Relaxed structures from a DFT study of these cases:
- HfCl4 adsorbed on a full inhibitor layer of benzoic acid (bound by PhCOOH + NH2* → C7H5O2* + NH3; 4.3 per nm²) on amorphous Si3N4 with 4.3 NH2 and 4.3 NH per nm²
- the reaction [C7H5O2]* + HfCl4 → Cl* + [C7H5O2]HfCl3 at a full inhibitor layer of benzoic acid (bound by PhCOOH + NH2* → C7H5O2* + NH3; 4.3 per nm²) on amorphous Si3N4 with 4.3 NH2 and 4.3 NH per nm²
- the reaction N-H* + HfCl4 → N-HfCl3* + HCl at a full inhibitor layer of benzoic acid (bound by PhCOOH + NH2* → C7H5O2* + NH3; 4.3 per nm²) on amorphous Si3N4 with 4.3 NH2 and 4.3 NH per nm²
- HfCl4 adsorbed on a full inhibitor layer of benzoic acid (bound by PhCOOH + NH2* → C7H5O2* + NH3; 4.3 per nm²), less one molecule per cell, on amorphous Si3N4 with 4.3 NH2 and 4.3 NH per nm²
- the reaction N-H* + HfCl4 → N-HfCl3* + HCl at a full inhibitor layer of benzoic acid (bound by PhCOOH + NH2* → C7H5O2* + NH3; 4.3 per nm²), less one molecule per cell, on amorphous Si3N4 with 4.3 NH2 and 4.3 NH per nm²
- the reaction [C7H5O2]* + HfCl4 → Cl* + [C7H5O2]HfCl3 at a full inhibitor layer of benzoic acid (bound by PhCOOH + NH2* → C7H5O2* + NH3; 4.3 per nm²), less one molecule per cell, on amorphous Si3N4 with 4.3 NH2 and 4.3 NH per nm²

They can include metastable forms and reference structures, such as a clean host or a free molecule. Learned potentials proposed many of the starting structures, and made any amorphous part.

A slab (C35Cl4H43HfN41O10Si31), relaxed in r2SCAN+rVV10 with the first 39 atoms held:
165
Lattice="10.7284 0 0 0.5929 10.8538 0 0 0 30" pbc="T T F"
H 2.188 4.547 6
H 5.754 2.33 6.18
H 10.494 4.261 6.169
H 3.997 7.335 6.398
H 6.981 8.052 6.418
H 3.483 2.948 6.589
H 6.258 10.457 6.727
H 5.228 4.859 6.786
Si 1.007 4.577 6.898
H 1.956 8.568 7.009
H 10.335 1.802 7.178
N 3.734 6.919 7.282
Si 5.192 1.868 7.478
N 3.711 2.662 7.536
N 8.811 6.255 7.483
H 2.967 10.382 7.474
N 5.474 0.144 7.553
H 8.732 0.884 7.606
H 11.187 8.916 7.608
N 0.959 6.191 7.706
Si 7.428 7.49 7.714
N 8.138 0.096 7.828
Si 4.791 5.75 7.882
Si 2.231 7.385 7.867
N 10.335 8.554 8.019
N 1.193 3.546 8.275
Si 10.277 6.88 8.401
N 3.258 10.443 8.433
Si 10.619 2.415 8.501
N 6.178 6.616 8.522
Si 6.697 0.455 8.707
N 6.376 2.136 8.839
Si 2.889 3.427 8.774
Si 9.291 9.658 8.783
Si 8.696 4.95 8.914
N 7.897 8.588 8.904
N 9.094 3.269 8.985
N 3.942 4.813 9.137
N 2.371 7.853 9.543
Si 2.266 0.801 9.612
N 0.544 1.141 9.559
Si 3.476 9.264 9.637
Si 7.493 3.035 9.837
N 9.813 5.946 9.786
N 7.267 4.739 9.878
N 3.085 2.27 9.997
N 4.974 8.648 10.026
Si 6.633 8.919 10.028
Si 6.411 6.194 10.21
N 7.103 10.53 10.336
N 9.643 10.536 10.311
Si 3.917 5.096 10.829
N 3.415 10.569 10.806
Si 10.532 0.258 10.891
Si 1.952 7.074 11.112
N 7.035 7.583 11.062
N 4.997 6.296 11.228
N 2.281 5.338 11.27
N 7.773 2.485 11.481
Si 10.018 5.752 11.456
Si 8.421 10.334 11.504
Si 3.66 2.463 11.619
Si 4.694 7.945 11.634
N 0.961 9.674 11.608
N 4.641 3.814 11.658
N 11.097 7.057 11.762
N 10.487 4.109 11.884
N 3.029 7.995 12.15
N 4.749 1.272 12.177
Si 4.383 10.713 12.249
N 10.498 1.354 12.263
Si 9.425 2.738 12.286
Si 1.437 4.238 12.344
N 8.946 8.861 12.345
Si 10.627 8.579 12.443
Si 6.441 1.745 12.525
N 8.677 5.994 12.469
Si 7.935 7.49 12.468
N 2.208 2.702 12.558
H 4.856 4.134 12.601
N 5.278 9.285 12.601
Si 2.136 9.366 12.847
N 7.379 0.381 12.887
Si 1.289 1.383 13.201
N 2.95 10.834 13.307
H 8.783 5.525 13.379
H 5.458 9.155 13.59
H 7.81 10.682 13.716
O 6.97 7.512 13.847
O 6.252 2.781 13.852
O 9.024 2.76 13.905
O 1.324 4.941 13.865
N 0.854 8.832 13.881
O 3.516 5.278 14.262
C 2.362 5.3 14.633
H 0.918 8.175 14.645
O 0.813 1.628 14.78
O 9.053 4.773 14.894
C 5.767 2.233 14.992
C 9.042 3.559 14.965
C 7.49 7.876 15.029
O 5.484 1.054 15.064
H 4.751 7.437 15.071
H 6.468 4.901 15.155
O 8.681 7.85 15.261
H 10.69 6.393 15.367
H 8.697 0.884 15.476
O 2.543 2.764 15.67
C 1.669 1.941 15.784
C 5.103 8.135 15.824
C 1.922 5.739 15.982
C 6.471 8.394 15.964
C 5.704 3.155 16.148
C 6.16 4.472 16.099
H 1.094 10.351 16.125
C 0.659 6.293 16.188
C 9.004 2.858 16.265
C 8.786 1.486 16.373
H 3.147 8.537 16.604
C 4.207 8.744 16.691
H 3.756 5.112 16.874
C 1.428 1.202 17.046
C 6.928 9.228 16.976
C 2.789 5.558 17.056
H 7.993 9.389 17.053
C 1.434 10.792 17.057
H 9.321 4.698 17.302
C 6.255 5.207 17.275
H 6.652 6.213 17.254
H 4.886 1.603 17.359
C 5.267 2.616 17.359
C 9.158 3.635 17.415
C 11.006 6.685 17.465
C 8.712 0.912 17.633
H 10.028 7.133 17.607
C 4.663 9.627 17.665
H 9.175 10.698 17.735
C 6.027 9.862 17.812
C 1.862 1.785 18.239
H 2.318 2.768 18.2
C 2.388 5.909 18.336
H 0.864 9.119 18.266
C 1.3 10.109 18.26
H 3.954 10.129 18.311
C 5.33 3.364 18.522
C 5.854 4.652 18.484
C 1.134 6.479 18.542
H 6.385 10.602 18.523
C 9.097 3.051 18.667
C 8.866 1.685 18.777
H 3.056 5.738 19.172
C 1.696 1.112 19.44
H 5.944 5.23 19.397
C 1.717 10.695 19.449
H 4.992 2.938 19.459
H 0.824 6.761 19.543
H 9.225 3.659 19.555
H 8.826 1.214 19.753
Cl 8.622 8.696 19.989
H 2.015 1.573 20.368
H 1.6 10.16 20.385
Cl 4.895 7.689 20.535
Cl 5.412 0.472 21.131
Hf 6.628 9.099 21.097
Cl 7.083 8.598 23.292

A slab (C35Cl4H43HfN41O10Si31), relaxed in r2SCAN+rVV10 with the first 39 atoms held:
165
Lattice="10.7284 0 0 0.5929 10.8538 0 0 0 30" pbc="T T F"
H 2.188 4.547 6
H 5.754 2.33 6.18
H 10.494 4.261 6.169
H 3.997 7.335 6.398
H 6.981 8.052 6.418
H 3.483 2.948 6.589
H 6.258 10.457 6.727
H 5.228 4.859 6.786
Si 1.007 4.577 6.898
H 1.956 8.568 7.009
H 10.335 1.802 7.178
N 3.734 6.919 7.282
Si 5.192 1.868 7.478
N 3.711 2.662 7.536
N 8.811 6.255 7.483
H 2.967 10.382 7.474
N 5.474 0.144 7.553
H 8.732 0.884 7.606
H 11.187 8.916 7.608
N 0.959 6.191 7.706
Si 7.428 7.49 7.714
N 8.138 0.096 7.828
Si 4.791 5.75 7.882
Si 2.231 7.385 7.867
N 10.335 8.554 8.019
N 1.193 3.546 8.275
Si 10.277 6.88 8.401
N 3.258 10.443 8.433
Si 10.619 2.415 8.501
N 6.178 6.616 8.522
Si 6.697 0.455 8.707
N 6.376 2.136 8.839
Si 2.889 3.427 8.774
Si 9.291 9.658 8.783
Si 8.696 4.95 8.914
N 7.897 8.588 8.904
N 9.094 3.269 8.985
N 3.942 4.813 9.137
N 2.371 7.853 9.543
Si 2.27 0.802 9.611
N 0.548 1.143 9.557
Si 3.479 9.264 9.636
Si 7.489 3.036 9.836
N 9.802 5.956 9.79
N 7.268 4.741 9.882
N 3.088 2.271 9.995
N 4.977 8.646 10.024
Si 6.636 8.919 10.033
Si 6.414 6.197 10.214
N 7.107 10.531 10.333
N 9.649 10.538 10.303
Si 3.92 5.095 10.83
N 3.418 10.568 10.805
Si 10.535 0.259 10.888
Si 1.956 7.074 11.112
N 7.034 7.585 11.079
N 4.998 6.296 11.228
N 2.285 5.339 11.271
N 7.763 2.486 11.477
Si 10.013 5.761 11.46
Si 8.43 10.334 11.495
Si 3.661 2.463 11.618
Si 4.699 7.946 11.634
N 0.966 9.678 11.608
N 4.642 3.815 11.668
N 11.101 7.059 11.76
N 10.485 4.113 11.855
N 3.033 7.996 12.149
N 4.75 1.271 12.169
Si 4.383 10.714 12.249
N 10.491 1.359 12.254
Si 9.423 2.749 12.264
Si 1.43 4.236 12.33
N 8.956 8.864 12.335
Si 10.633 8.58 12.44
Si 6.442 1.732 12.525
N 8.687 6.01 12.5
Si 7.938 7.507 12.491
N 2.205 2.702 12.551
H 4.842 4.135 12.615
N 5.28 9.288 12.599
Si 2.14 9.366 12.846
N 7.389 0.374 12.877
Si 1.283 1.384 13.194
N 2.949 10.837 13.304
H 8.775 5.531 13.406
H 5.507 9.174 13.578
H 7.809 10.666 13.699
O 6.239 2.698 13.906
O 9.009 2.822 13.861
O 1.288 4.923 13.855
O 6.993 7.56 13.885
N 0.859 8.828 13.879
O 3.472 5.247 14.306
H 0.92 8.167 14.64
C 2.311 5.259 14.655
O 0.797 1.622 14.767
H 4.777 7.599 14.912
O 5.498 0.879 15.004
C 5.764 2.065 15.007
C 8.977 3.544 14.974
O 8.939 4.76 14.985
C 7.513 7.861 15.09
H 8.708 0.859 15.162
H 6.307 4.752 15.315
O 8.709 7.922 15.289
H 10.636 6.366 15.35
O 2.543 2.718 15.674
C 1.66 1.902 15.777
C 5.117 8.021 15.85
C 1.837 5.659 16.003
C 8.732 1.346 16.129
C 6.484 8.158 16.109
H 1.1 10.3 16.055
C 8.924 2.725 16.198
C 5.663 2.909 16.218
C 6.012 4.26 16.232
C 0.577 6.226 16.187
H 3.134 8.279 16.625
C 4.195 8.38 16.822
H 3.629 4.974 16.926
C 1.415 1.137 17.019
C 1.432 10.723 16.998
C 2.668 5.434 17.096
H 9.026 10.402 17.233
C 8.58 0.618 17.296
H 4.99 1.226 17.352
C 5.26 2.275 17.395
C 9.006 3.363 17.437
C 5.992 4.958 17.432
C 6.913 8.605 17.36
H 9.158 4.434 17.466
H 6.273 6.003 17.458
C 10.895 6.588 17.463
H 7.976 8.665 17.55
H 9.919 7.044 17.586
C 4.627 8.855 18.055
C 1.838 1.698 18.227
H 2.286 2.684 18.212
H 0.86 9.022 18.167
C 1.292 10.015 18.185
C 5.988 8.956 18.328
C 2.243 5.768 18.373
C 8.652 1.251 18.531
C 8.88 2.622 18.601
C 5.215 2.982 18.585
C 5.587 4.321 18.597
C 0.992 6.351 18.558
H 3.898 9.144 18.803
H 2.889 5.576 19.222
H 6.324 9.314 19.295
H 8.547 0.674 19.443
C 1.666 1 19.411
C 1.693 10.581 19.389
H 4.896 2.492 19.498
H 5.522 4.888 19.521
H 8.949 3.114 19.565
H 0.662 6.618 19.556
Cl 8.364 6.399 19.988
H 1.565 10.028 20.314
H 1.971 1.445 20.351
Cl 4.917 6.95 21.432
Hf 6.971 5.954 21.762
Cl 6.762 3.685 22.104
Cl 7.912 6.872 23.649

A slab (C35Cl4H43HfN41O10Si31), relaxed in r2SCAN+rVV10 with the first 39 atoms held:
165
Lattice="10.7284 0 0 0.5929 10.8538 0 0 0 30" pbc="T T F"
H 2.188 4.547 6
H 5.754 2.33 6.18
H 10.494 4.261 6.169
H 3.997 7.335 6.398
H 6.981 8.052 6.418
H 3.483 2.948 6.589
H 6.258 10.457 6.727
H 5.228 4.859 6.786
Si 1.007 4.577 6.898
H 1.956 8.568 7.009
H 10.335 1.802 7.178
N 3.734 6.919 7.282
Si 5.192 1.868 7.478
N 3.711 2.662 7.536
N 8.811 6.255 7.483
H 2.967 10.382 7.474
N 5.474 0.144 7.553
H 8.732 0.884 7.606
H 11.187 8.916 7.608
N 0.959 6.191 7.706
Si 7.428 7.49 7.714
N 8.138 0.096 7.828
Si 4.791 5.75 7.882
Si 2.231 7.385 7.867
N 10.335 8.554 8.019
N 1.193 3.546 8.275
Si 10.277 6.88 8.401
N 3.258 10.443 8.433
Si 10.619 2.415 8.501
N 6.178 6.616 8.522
Si 6.697 0.455 8.707
N 6.376 2.136 8.839
Si 2.889 3.427 8.774
Si 9.291 9.658 8.783
Si 8.696 4.95 8.914
N 7.897 8.588 8.904
N 9.094 3.269 8.985
N 3.942 4.813 9.137
N 2.371 7.853 9.543
Si 2.268 0.801 9.612
N 0.546 1.142 9.559
Si 3.477 9.264 9.637
Si 7.491 3.035 9.838
N 9.809 5.95 9.787
N 7.267 4.74 9.879
N 3.087 2.27 9.996
N 4.975 8.648 10.024
Si 6.633 8.92 10.029
Si 6.412 6.196 10.212
N 7.105 10.531 10.334
N 9.646 10.537 10.307
Si 3.918 5.094 10.83
N 3.417 10.569 10.806
Si 10.533 0.259 10.89
Si 1.955 7.073 11.112
N 7.031 7.586 11.071
N 4.997 6.295 11.227
N 2.282 5.337 11.271
N 7.767 2.488 11.482
Si 10.016 5.756 11.456
Si 8.425 10.334 11.5
Si 3.66 2.462 11.619
Si 4.699 7.945 11.633
N 0.964 9.676 11.607
N 4.641 3.813 11.664
N 11.099 7.057 11.762
N 10.484 4.109 11.87
N 3.032 7.994 12.149
N 4.749 1.271 12.175
N 10.492 1.356 12.26
Si 9.422 2.743 12.279
Si 1.432 4.233 12.335
N 8.95 8.862 12.34
Si 4.383 10.713 12.25
Si 10.63 8.579 12.441
Si 6.441 1.738 12.528
N 8.679 6.002 12.476
Si 7.936 7.498 12.478
N 2.205 2.699 12.554
H 4.845 4.134 12.61
N 5.28 9.286 12.6
Si 2.139 9.365 12.846
N 7.386 0.378 12.883
Si 1.284 1.381 13.198
N 2.949 10.834 13.306
H 8.771 5.524 13.384
H 5.48 9.163 13.585
H 7.81 10.674 13.708
O 6.243 2.738 13.885
O 9.02 2.787 13.893
O 1.307 4.926 13.859
O 6.981 7.529 13.864
N 0.857 8.83 13.879
O 3.498 5.239 14.283
C 2.339 5.266 14.643
H 0.921 8.168 14.64
O 0.8 1.618 14.775
O 8.984 4.787 14.91
H 4.755 7.476 14.943
O 5.505 0.953 15.033
C 5.769 2.14 15.004
C 9.006 3.571 14.963
C 7.485 7.87 15.062
H 6.354 4.831 15.259
H 10.679 6.395 15.337
O 8.676 7.891 15.292
H 8.661 0.897 15.397
O 2.54 2.724 15.681
C 1.657 1.908 15.785
C 5.08 8.069 15.791
C 1.883 5.695 15.987
C 6.441 8.286 16.021
H 1.045 10.33 16.092
C 8.97 2.845 16.246
C 5.677 3.016 16.193
C 6.061 4.357 16.187
C 0.629 6.277 16.17
C 8.745 1.472 16.312
H 3.089 8.409 16.517
C 4.146 8.579 16.683
H 3.681 5.02 16.911
C 1.402 1.156 17.035
C 1.385 10.758 17.03
C 2.724 5.49 17.078
C 6.857 8.975 17.159
H 9.283 4.656 17.337
H 7.919 9.1 17.316
H 4.96 1.375 17.354
C 5.268 2.413 17.384
C 9.117 3.591 17.417
C 6.09 5.065 17.382
H 6.411 6.099 17.389
C 10.963 6.676 17.439
C 8.647 0.862 17.552
H 9.993 7.146 17.558
H 9.082 10.649 17.611
C 4.564 9.309 17.79
C 5.921 9.498 18.033
C 1.838 1.72 18.237
H 2.313 2.694 18.211
H 0.766 9.089 18.219
C 1.222 10.07 18.226
C 2.309 5.853 18.35
C 1.066 6.452 18.533
H 3.829 9.728 18.464
C 5.271 3.132 18.567
C 5.702 4.454 18.568
C 8.8 1.601 18.719
C 9.045 2.968 18.651
H 6.243 10.093 18.882
H 2.961 5.671 19.198
C 1.644 1.042 19.431
C 1.635 10.639 19.424
H 4.954 2.658 19.49
H 5.729 5.014 19.496
H 0.744 6.744 19.527
H 9.173 3.548 19.558
H 8.744 1.106 19.681
Cl 8.239 6.806 19.803
H 1.96 1.49 20.366
H 1.493 10.101 20.355
Cl 4.717 7.658 21.002
Hf 6.975 7.955 21.345
Cl 7.565 10.187 21.4
Cl 7.477 7.072 23.407

A slab (C35H43N41O10Si31), relaxed in r2SCAN+rVV10 with the first 39 atoms held:
160
Lattice="10.7284 0 0 0.5929 10.8538 0 0 0 27.5" pbc="T T F"
H 2.188 4.547 6
H 5.754 2.33 6.18
H 10.494 4.261 6.169
H 3.997 7.335 6.398
H 6.981 8.052 6.417
H 3.483 2.948 6.589
H 6.258 10.457 6.727
H 5.228 4.859 6.786
Si 1.007 4.577 6.898
H 1.956 8.568 7.009
H 10.335 1.802 7.178
N 3.734 6.919 7.282
Si 5.192 1.868 7.478
N 3.711 2.662 7.536
N 8.811 6.255 7.483
H 2.967 10.382 7.474
N 5.474 0.144 7.553
H 8.732 0.884 7.605
H 11.187 8.916 7.608
N 0.959 6.191 7.706
Si 7.428 7.49 7.714
N 8.138 0.096 7.828
Si 4.791 5.75 7.882
Si 2.231 7.385 7.867
N 10.335 8.554 8.019
N 1.193 3.546 8.275
Si 10.277 6.88 8.401
N 3.258 10.443 8.433
Si 10.619 2.415 8.501
N 6.178 6.616 8.522
Si 6.697 0.455 8.707
N 6.376 2.136 8.839
Si 2.889 3.427 8.774
Si 9.291 9.658 8.783
Si 8.696 4.95 8.914
N 7.897 8.588 8.904
N 9.094 3.269 8.985
N 3.942 4.813 9.137
N 2.371 7.853 9.543
Si 2.269 0.801 9.611
N 0.548 1.142 9.557
Si 3.479 9.263 9.636
Si 7.489 3.035 9.835
N 9.802 5.957 9.791
N 7.268 4.741 9.881
N 3.087 2.27 9.995
N 4.978 8.646 10.024
Si 6.636 8.919 10.033
Si 6.415 6.197 10.214
N 7.107 10.53 10.333
N 9.648 10.536 10.305
Si 3.92 5.096 10.83
N 3.418 10.567 10.805
Si 10.535 0.26 10.888
Si 1.957 7.075 11.112
N 7.036 7.585 11.079
N 4.999 6.296 11.229
N 2.286 5.34 11.273
N 7.764 2.485 11.476
Si 10.014 5.761 11.46
Si 8.428 10.334 11.497
Si 3.661 2.464 11.617
Si 4.7 7.946 11.634
N 0.965 9.679 11.61
N 4.642 3.815 11.667
N 11.101 7.06 11.76
N 10.488 4.113 11.855
N 3.033 7.997 12.149
N 4.749 1.271 12.166
Si 4.383 10.715 12.249
N 10.492 1.361 12.253
Si 9.424 2.749 12.26
Si 1.432 4.238 12.334
N 8.955 8.865 12.339
Si 10.633 8.58 12.442
Si 6.44 1.735 12.525
N 8.689 6.009 12.502
Si 7.938 7.505 12.492
N 2.205 2.704 12.551
H 4.844 4.135 12.613
N 5.281 9.289 12.599
Si 2.141 9.367 12.846
N 7.386 0.375 12.878
Si 1.284 1.385 13.192
N 2.949 10.838 13.304
H 8.772 5.527 13.407
H 5.503 9.174 13.579
H 7.794 10.663 13.694
O 6.234 2.704 13.903
O 9.003 2.824 13.852
O 1.29 4.925 13.86
O 6.989 7.554 13.883
N 0.861 8.825 13.88
O 3.473 5.255 14.311
H 0.925 8.157 14.635
C 2.312 5.261 14.661
O 0.798 1.626 14.764
H 4.77 7.587 14.901
O 5.48 0.889 14.998
C 5.753 2.074 15.005
C 8.969 3.53 14.975
O 8.93 4.745 15.002
H 8.686 0.846 15.109
C 7.506 7.844 15.091
H 6.294 4.766 15.325
O 8.7 7.896 15.298
H 10.621 6.323 15.373
O 2.539 2.721 15.682
C 1.661 1.899 15.776
C 5.106 8.017 15.837
C 1.838 5.65 16.014
H 1.098 10.296 16.027
C 8.719 1.312 16.085
C 6.472 8.146 16.105
C 8.917 2.688 16.184
C 5.665 2.914 16.22
C 6.021 4.262 16.243
C 0.567 6.189 16.207
H 3.121 8.301 16.593
C 4.18 8.395 16.797
H 3.655 5.008 16.929
C 1.419 1.119 17.01
C 1.429 10.708 16.974
C 2.68 5.44 17.102
H 9.023 10.344 17.149
C 8.577 0.557 17.236
H 4.997 1.228 17.351
C 5.28 2.273 17.399
C 9.015 3.297 17.435
C 6.895 8.601 17.354
H 9.174 4.366 17.485
C 6.043 4.943 17.454
H 6.338 5.984 17.482
C 10.877 6.527 17.488
H 9.89 6.955 17.62
H 7.957 8.652 17.551
C 4.607 8.884 18.026
H 0.848 8.997 18.124
C 1.845 1.664 18.223
H 2.303 2.646 18.219
C 1.283 9.988 18.153
C 5.967 8.972 18.311
C 2.25 5.754 18.382
C 8.664 1.163 18.485
C 8.899 2.53 18.583
C 5.277 2.966 18.598
C 5.678 4.298 18.629
C 0.984 6.3 18.578
H 3.875 9.193 18.762
H 2.905 5.572 19.227
H 6.299 9.34 19.275
H 8.569 0.565 19.384
C 1.665 0.955 19.4
C 1.683 10.54 19.364
H 4.979 2.461 19.511
H 8.982 3 19.556
H 5.702 4.838 19.569
H 0.649 6.549 19.579
H 1.972 1.388 20.345
H 1.552 9.98 20.283

A slab (C35H43N41O10Si31), relaxed in r2SCAN+rVV10 with the first 39 atoms held:
160
Lattice="10.7284 0 0 0.5929 10.8538 0 0 0 27.5" pbc="T T F"
H 2.188 4.547 6
H 5.754 2.33 6.18
H 10.494 4.261 6.169
H 3.997 7.335 6.398
H 6.981 8.052 6.417
H 3.483 2.948 6.589
H 6.258 10.457 6.727
H 5.228 4.859 6.786
Si 1.007 4.577 6.898
H 1.956 8.568 7.009
H 10.335 1.802 7.178
N 3.734 6.919 7.282
Si 5.192 1.868 7.478
N 3.711 2.662 7.536
N 8.811 6.255 7.483
H 2.967 10.382 7.474
N 5.474 0.144 7.553
H 8.732 0.884 7.605
H 11.187 8.916 7.608
N 0.959 6.191 7.706
Si 7.428 7.49 7.714
N 8.138 0.096 7.828
Si 4.791 5.75 7.882
Si 2.231 7.385 7.867
N 10.335 8.554 8.019
N 1.193 3.546 8.275
Si 10.277 6.88 8.401
N 3.258 10.443 8.433
Si 10.619 2.415 8.501
N 6.178 6.616 8.522
Si 6.697 0.455 8.707
N 6.376 2.136 8.839
Si 2.889 3.427 8.774
Si 9.291 9.658 8.783
Si 8.696 4.95 8.914
N 7.897 8.588 8.904
N 9.094 3.269 8.985
N 3.942 4.813 9.137
N 2.371 7.853 9.543
Si 2.273 0.8 9.611
N 0.552 1.143 9.554
Si 3.48 9.262 9.635
Si 7.487 3.037 9.833
N 9.801 5.955 9.793
N 7.269 4.743 9.882
N 3.087 2.27 9.996
N 4.977 8.64 10.014
Si 6.633 8.922 10.032
Si 6.415 6.2 10.217
N 7.109 10.532 10.33
N 9.653 10.547 10.297
Si 3.921 5.095 10.83
N 3.422 10.566 10.806
Si 10.54 0.262 10.882
Si 1.958 7.076 11.108
N 7.025 7.595 11.095
N 5 6.295 11.23
N 2.286 5.343 11.27
N 7.765 2.485 11.472
Si 10.011 5.762 11.464
Si 8.435 10.337 11.485
Si 3.665 2.468 11.615
Si 4.701 7.944 11.631
N 0.968 9.684 11.606
N 4.654 3.813 11.656
N 11.102 7.058 11.758
N 10.491 4.122 11.883
N 3.035 8.005 12.137
N 4.749 1.272 12.165
N 10.5 1.368 12.243
Si 9.425 2.75 12.255
N 8.97 8.87 12.315
Si 4.382 10.718 12.254
Si 1.44 4.257 12.354
Si 10.642 8.58 12.435
Si 6.441 1.732 12.517
N 8.671 6.005 12.497
Si 7.951 7.518 12.494
N 2.219 2.721 12.559
H 4.863 4.137 12.599
N 5.27 9.289 12.592
Si 2.144 9.37 12.841
N 7.383 0.368 12.867
Si 1.287 1.404 13.185
N 2.942 10.85 13.304
H 8.765 5.535 13.405
H 5.706 9.206 13.497
H 7.815 10.671 13.698
O 8.989 2.789 13.844
O 6.231 2.688 13.903
O 1.319 4.964 13.877
N 0.868 8.817 13.872
O 7.092 7.661 13.954
O 3.513 5.37 14.16
C 2.379 5.376 14.592
H 0.93 8.127 14.609
O 0.806 1.709 14.739
H 8.785 0.766 15.036
O 5.462 0.869 14.983
C 5.741 2.052 14.997
C 8.899 3.464 14.977
O 8.817 4.678 15.029
O 9.024 7.665 15.102
C 7.82 7.802 15.085
H 6.147 4.761 15.285
H 5.166 8.54 15.253
H 1.111 10.318 15.709
C 1.65 1.938 15.786
O 2.419 2.866 15.81
H 10.632 5.487 15.793
C 8.772 1.202 16.026
C 2.023 5.821 15.964
C 8.867 2.587 16.164
C 5.65 2.887 16.212
C 5.928 4.253 16.215
C 5.697 8.587 16.194
C 7.031 8.189 16.275
H 4.055 6.274 16.401
C 0.716 5.758 16.451
C 1.509 10.574 16.683
C 3.057 6.214 16.809
C 1.508 0.964 16.889
H 9.195 10.186 17.038
C 8.679 0.404 17.152
C 5.038 9.042 17.327
H 4.009 9.371 17.256
H 5.132 1.171 17.377
C 5.345 2.232 17.408
C 8.898 3.162 17.434
C 5.939 4.944 17.418
H 6.174 6.001 17.428
H 8.951 4.239 17.515
H 8.719 7.882 17.547
C 7.685 8.204 17.51
H 0.989 8.691 17.558
C 1.437 9.663 17.726
C 0.471 6.031 17.79
C 2.019 1.3 18.145
C 2.81 6.471 18.147
H 10.186 5.975 18.173
H 2.476 2.273 18.276
C 8.716 0.976 18.418
C 8.837 2.355 18.559
C 5.341 2.933 18.602
C 5.649 4.289 18.608
C 1.517 6.36 18.646
C 7.017 8.629 18.645
C 5.696 9.063 18.551
H 3.628 6.754 18.801
C 1.934 9.999 18.98
C 1.925 0.394 19.19
H 8.657 0.345 19.298
H 5.173 9.418 19.432
H 5.117 2.417 19.529
H 8.866 2.802 19.546
H 5.665 4.839 19.543
H 7.526 8.638 19.602
H 1.322 6.545 19.697
H 1.871 9.286 19.794
H 2.306 0.659 20.17
